Relaxed structures from a DFT study of N on Si's site in Si (Fd-3m)

They can include metastable forms, forms that only their symmetry keeps from distorting, and reference structures, such as a clean host or a free molecule. Many lattices were held, and may come from another functional. Learned potentials proposed many of the starting structures, and made any amorphous part.

A supercell with the defect (1 N and 215 Si atoms, charge +1), relaxed in r2SCAN:
216
Lattice="16.3327 0 0 0 0 16.3327 0 -16.3327 0" pbc="T T T"
Si 0.679 -15.654 0.679
Si 6.109 -15.657 0.665
Si 11.571 -15.654 0.679
Si 3.398 -12.935 0.675
Si 8.845 -12.933 0.682
Si 14.292 -12.933 0.679
Si 0.676 -10.223 0.665
Si 6.124 -10.209 0.68
Si 11.571 -10.207 0.682
Si 3.4 -7.487 0.682
Si 8.847 -7.486 0.68
Si 14.294 -7.472 0.666
Si 0.679 -4.762 0.679
Si 6.125 -4.762 0.682
Si 11.572 -4.76 0.676
Si 3.4 -2.041 0.679
Si 8.861 -2.039 0.666
Si 14.292 -2.041 0.68
Si 4.762 -14.294 2.039
Si 10.21 -14.294 2.044
Si 15.653 -14.293 2.041
Si 2.039 -11.57 2.039
Si 7.486 -11.569 2.041
Si 12.933 -11.571 2.043
Si 4.764 -8.847 2.041
Si 10.209 -8.847 2.041
Si 15.653 -8.847 2.041
Si 2.039 -6.123 2.044
Si 7.486 -6.124 2.041
Si 12.933 -6.123 2.04
Si 4.762 -3.399 2.044
Si 10.21 -3.399 2.04
Si 15.652 -3.401 2.042
Si 2.04 -0.68 2.041
Si 7.486 -0.68 2.041
Si 12.932 -0.68 2.042
Si 3.4 -15.654 3.404
Si 8.862 -15.657 3.418
Si 14.293 -15.654 3.404
Si 0.679 -12.932 3.404
Si 6.126 -12.932 3.401
Si 11.573 -12.935 3.409
Si 3.4 -10.207 3.401
Si 8.847 -10.209 3.404
Si 14.294 -10.224 3.418
Si 0.676 -7.471 3.418
Si 6.124 -7.485 3.404
Si 11.571 -7.488 3.402
Si 3.398 -4.76 3.409
Si 8.845 -4.762 3.402
Si 14.292 -4.762 3.405
Si 0.679 -2.04 3.404
Si 6.109 -2.038 3.418
Si 11.571 -2.041 3.405
Si 2.046 -14.287 4.761
Si 7.489 -14.294 4.765
Si 12.938 -14.299 4.775
Si 4.766 -11.566 4.761
Si 10.21 -11.57 4.765
Si 15.654 -11.6 4.795
Si 2.039 -8.844 4.765
Si 7.486 -8.846 4.764
Si 12.934 -8.849 4.765
Si 4.762 -6.123 4.765
Si 10.207 -6.126 4.762
Si 15.651 -6.093 4.796
Si 2.034 -3.395 4.775
Si 7.484 -3.399 4.766
Si 12.927 -3.406 4.762
Si 4.732 -0.679 4.795
Si 10.24 -0.681 4.796
Si 15.653 -0.68 4.767
Si 6.123 -15.654 6.127
Si 0.684 -15.649 6.122
Si 3.405 -12.928 6.122
Si 8.853 -12.935 6.129
Si 0.679 -10.21 6.127
Si 6.126 -10.207 6.127
Si 11.573 -10.214 6.129
Si 3.398 -7.48 6.129
Si 8.846 -7.487 6.127
Si 14.292 -7.484 6.128
Si 6.119 -4.76 6.129
Si 11.566 -4.766 6.123
Si 8.848 -2.041 6.128
Si 14.288 -2.045 6.122
Si 11.622 -15.654 6.178
Si 14.292 -12.983 6.178
Si 0.678 -4.71 6.178
Si 3.35 -2.041 6.178
Si 4.767 -14.287 7.482
Si 10.22 -14.299 7.493
Si 2.046 -11.566 7.482
Si 7.489 -11.57 7.488
Si 12.938 -11.58 7.493
Si 4.762 -8.844 7.488
Si 10.21 -8.849 7.489
Si 15.653 -8.847 7.487
Si 2.034 -6.112 7.493
Si 7.484 -6.123 7.489
Si 12.927 -6.126 7.483
Si 4.753 -3.395 7.493
Si 10.206 -3.406 7.483
Si 7.486 -0.68 7.487
Si 15.68 -14.365 7.56
Si 15.625 -3.328 7.561
Si 1.968 -0.653 7.56
Si 13.005 -0.708 7.561
Si 8.848 -15.654 8.849
Si 3.406 -15.649 8.843
Si 11.622 -12.983 8.848
Si 0.684 -12.927 8.843
Si 6.123 -12.932 8.848
Si 3.4 -10.21 8.848
Si 14.293 -10.21 8.849
Si 0.679 -7.484 8.849
Si 11.571 -7.485 8.849
Si 8.848 -4.762 8.849
Si 14.288 -4.767 8.845
Si 3.35 -4.711 8.849
Si 6.123 -2.04 8.849
Si 11.565 -2.045 8.845
Si 8.862 -10.223 8.851
Si 6.109 -7.471 8.851
Si 14.483 -15.843 9.038
Si 0.489 -1.849 9.039
Si 1.968 -14.365 10.181
Si 13.005 -14.366 10.235
Si 7.486 -14.293 10.208
Si 4.732 -11.6 10.206
Si 10.24 -11.601 10.209
Si 15.653 -11.572 10.207
Si 2.04 -8.847 10.208
Si 7.486 -8.847 10.207
Si 12.932 -8.847 10.208
Si 4.732 -6.093 10.209
Si 10.24 -6.093 10.206
Si 15.652 -6.122 10.208
Si 7.486 -3.401 10.208
Si 1.966 -3.328 10.235
Si 13.005 -3.327 10.181
Si 4.761 -0.68 10.208
Si 10.211 -0.681 10.208
N 15.653 -0.68 10.208
Si 0.489 -15.844 11.377
Si 14.482 -1.851 11.379
Si 6.123 -15.654 11.567
Si 11.565 -15.65 11.572
Si 3.35 -12.983 11.568
Si 8.848 -12.933 11.568
Si 14.288 -12.928 11.572
Si 0.679 -10.21 11.567
Si 6.109 -10.224 11.566
Si 11.571 -10.211 11.568
Si 3.4 -7.484 11.568
Si 8.861 -7.472 11.566
Si 14.292 -7.485 11.568
Si 0.683 -4.768 11.572
Si 6.122 -4.762 11.568
Si 11.62 -4.713 11.568
Si 3.405 -2.045 11.572
Si 8.848 -2.041 11.568
Si 15.625 -14.367 12.855
Si 4.753 -14.299 12.922
Si 10.206 -14.288 12.934
Si 2.034 -11.58 12.922
Si 7.484 -11.571 12.927
Si 12.927 -11.568 12.933
Si 4.762 -8.849 12.927
Si 10.21 -8.845 12.927
Si 15.652 -8.847 12.928
Si 2.045 -6.126 12.933
Si 7.488 -6.123 12.927
Si 12.938 -6.114 12.923
Si 4.766 -3.406 12.933
Si 10.219 -3.395 12.923
Si 15.679 -3.328 12.855
Si 1.966 -0.708 12.855
Si 7.486 -0.68 12.928
Si 13.005 -0.654 12.855
Si 3.35 -15.654 14.238
Si 0.679 -12.983 14.238
Si 14.292 -4.713 14.24
Si 11.62 -2.041 14.24
Si 8.848 -15.654 14.289
Si 14.288 -15.65 14.295
Si 6.119 -12.935 14.287
Si 11.566 -12.928 14.294
Si 3.398 -10.214 14.287
Si 8.845 -10.207 14.289
Si 14.292 -10.21 14.289
Si 0.679 -7.485 14.289
Si 6.125 -7.488 14.289
Si 11.572 -7.481 14.288
Si 3.404 -4.766 14.294
Si 8.852 -4.76 14.288
Si 0.683 -2.045 14.295
Si 6.122 -2.041 14.289
Si 2.034 -14.299 15.64
Si 15.651 -11.601 15.62
Si 2.039 -8.849 15.65
Si 15.654 -6.093 15.621
Si 12.938 -3.395 15.641
Si 4.732 -0.681 15.62
Si 10.24 -0.679 15.62
Si 15.652 -0.681 15.65
Si 7.484 -14.294 15.65
Si 12.927 -14.288 15.654
Si 4.762 -11.57 15.65
Si 10.206 -11.567 15.654
Si 7.486 -8.847 15.651
Si 12.933 -8.845 15.65
Si 4.766 -6.126 15.654
Si 10.209 -6.123 15.651
Si 2.045 -3.406 15.654
Si 7.488 -3.399 15.65
